Relaxed point defects in LuCuTe2 (P3m1)

Each is one defect in a periodic cell, named by the atoms that it adds and removes. Nearby atoms may have rearranged, and its site needn't be the most stable one. Unless it was free, the lattice is the bulk crystal's, which may come from another functional.

One Cu vacancy (Cu17Lu18Te36), relaxed in r2SCAN+rVV10:
71
Lattice="-12.8124 0 0 6.4062 -11.0959 0 -19.2186 11.0959 13.6025" pbc="T T T"
Lu -4.271 -7.4 0.002
Lu -6.404 -3.697 0.009
Lu -2.138 -3.697 0.009
Lu -12.81 0.002 0.002
Lu -8.544 0.002 0.002
Lu -4.271 -0.003 0.009
Lu -8.512 -7.414 0.052
Lu -0.029 -7.414 0.052
Lu -10.677 -3.665 0.052
Te -6.344 -8.666 1.839
Te -2.198 -8.666 1.839
Te -10.677 -1.161 1.839
Te 2.135 -8.639 1.869
Te -8.534 -4.927 1.869
Te -4.271 -4.935 1.858
Te -0.008 -4.927 1.869
Te -6.409 -1.231 1.858
Te -2.132 -1.231 1.858
Cu -10.677 -6.164 2.576
Cu -6.408 -6.208 2.559
Cu -2.133 -6.208 2.559
Cu -4.271 -2.466 2.568
Cu -12.773 -2.446 2.559
Cu -8.581 -2.446 2.559
Cu -14.911 1.257 2.559
Cu -6.443 1.257 2.559
Te -10.677 1.233 5.102
Te -10.677 -6.164 5.161
Te -6.405 -6.166 5.152
Te -2.137 -6.166 5.152
Te -12.811 -2.464 5.152
Te -8.543 -2.464 5.152
Te -4.271 -2.466 5.157
Te -14.945 1.233 5.152
Te -6.409 1.233 5.152
Lu -14.945 -3.701 6.801
Lu -10.677 -3.691 6.799
Lu -6.409 -3.701 6.801
Lu -17.083 0.004 6.801
Lu -12.764 0.028 6.774
Lu -8.59 0.028 6.774
Lu -10.677 3.643 6.774
Lu -19.225 3.695 6.799
Lu -14.941 3.695 6.799
Te -19.227 -1.228 8.638
Te -14.94 -1.228 8.638
Te -23.489 6.155 8.638
Te -10.677 -1.239 8.661
Te -21.349 2.469 8.661
Te -17.083 2.476 8.651
Te -12.817 2.469 8.661
Te -19.21 6.159 8.651
Te -14.957 6.159 8.651
Cu -17.083 -2.466 9.365
Cu -12.816 -2.473 9.384
Cu -8.538 -2.473 9.384
Cu -19.211 1.233 9.384
Cu -14.956 1.233 9.384
Cu -10.677 1.233 9.374
Cu -21.35 4.938 9.384
Cu -17.083 4.931 9.446
Cu -12.817 4.938 9.384
Te -23.489 1.233 11.946
Te -19.211 1.236 11.963
Te -14.955 1.236 11.963
Te -25.631 4.936 11.963
Te -21.347 4.936 11.963
Te -17.083 4.931 12.015
Te -27.759 8.622 11.963
Te -23.489 8.63 11.955
Te -19.219 8.622 11.963
